Relaxed surfaces of MnRh2Al2Ga2 (R-3m)

Miller indices refer to the conventional cell with roughly a = 4.3 Å, c = 20.2 Å. A slab's termination, or an adsorbate's site, needn't be the most stable one. Unless it was free, the lattice is the bulk crystal's, which may come from another functional.

A (01-15) slab with CO added as an adsorbate (Al24CGa24Mn12ORh24, net moment 1.4 μB), relaxed in RPBE with the first 48 atoms held:
86
Lattice="8.579 0 0 0 18.3384 0 0 0 21.6841" pbc="T T F"
Ga 0 2.202 6.319
Ga 4.289 2.202 6.319
Rh 2.145 3.568 6.303
Rh 6.434 3.568 6.303
Al 0 5.001 6.29
Al 4.289 5.001 6.29
Ga 2.145 11.371 6.319
Ga 6.434 11.371 6.319
Rh 0 12.737 6.303
Rh 4.289 12.737 6.303
Al 2.145 14.17 6.29
Al 6.434 14.17 6.29
Ga 2.145 8.308 6.774
Ga 6.434 8.308 6.774
Ga 0 17.477 6.774
Ga 4.289 17.477 6.774
Mn 2.145 0.734 6.906
Mn 6.434 0.734 6.906
Mn 0 9.904 6.906
Mn 4.289 9.904 6.906
Rh 0 7.196 7.603
Rh 4.289 7.196 7.603
Rh 2.145 16.365 7.603
Rh 6.434 16.365 7.603
Al 2.145 5.561 7.831
Al 6.434 5.561 7.831
Al 0 14.73 7.831
Al 4.289 14.73 7.831
Al 2.145 2.828 8.67
Al 6.434 2.828 8.67
Al 0 11.997 8.67
Al 4.289 11.997 8.67
Rh 0 1.195 8.795
Rh 4.289 1.195 8.795
Rh 2.145 10.365 8.795
Rh 6.434 10.365 8.795
Ga 2.145 0.005 9.448
Ga 6.434 0.005 9.448
Ga 0 9.174 9.448
Ga 4.289 9.174 9.448
Mn 2.145 7.525 9.592
Mn 6.434 7.525 9.592
Mn 0 16.694 9.592
Mn 4.289 16.694 9.592
Ga 0 5.876 9.736
Ga 4.289 5.876 9.736
Ga 2.145 15.045 9.736
Ga 6.434 15.045 9.736
Rh 2.145 4.689 10.387
Rh 6.434 4.686 10.392
Rh 0.003 13.865 10.373
Rh 4.287 13.865 10.373
Al 0.001 3.055 10.512
Al 4.289 3.055 10.512
Al 6.434 12.235 10.486
Al 2.145 12.257 10.529
Al 6.434 9.493 11.345
Al 4.297 0.32 11.352
Al 8.571 0.32 11.352
Al 2.145 9.49 11.353
Rh 0 7.851 11.576
Rh 4.29 7.851 11.576
Rh 6.434 17.015 11.588
Rh 2.145 17.058 11.563
Mn 4.292 5.149 12.281
Mn 8.577 5.149 12.281
Mn 6.434 14.305 12.268
Ga 0.032 15.857 12.349
Ga 4.258 15.857 12.349
Ga 2.145 6.742 12.407
Ga 6.434 6.747 12.413
Mn 2.145 14.307 12.365
Ga 0.022 12.839 12.781
Ga 4.267 12.839 12.781
Al 2.145 0.906 12.87
Al 6.434 0.876 12.901
Rh -0.001 2.313 12.882
Rh 4.29 2.313 12.882
Ga 2.145 3.687 12.862
Ga 6.434 3.671 12.859
Al 4.295 10.042 12.891
Al 8.574 10.042 12.891
Rh 2.145 11.441 12.888
Rh 6.434 11.493 12.863
C 2.145 14.46 14.197
O 2.145 14.598 15.359
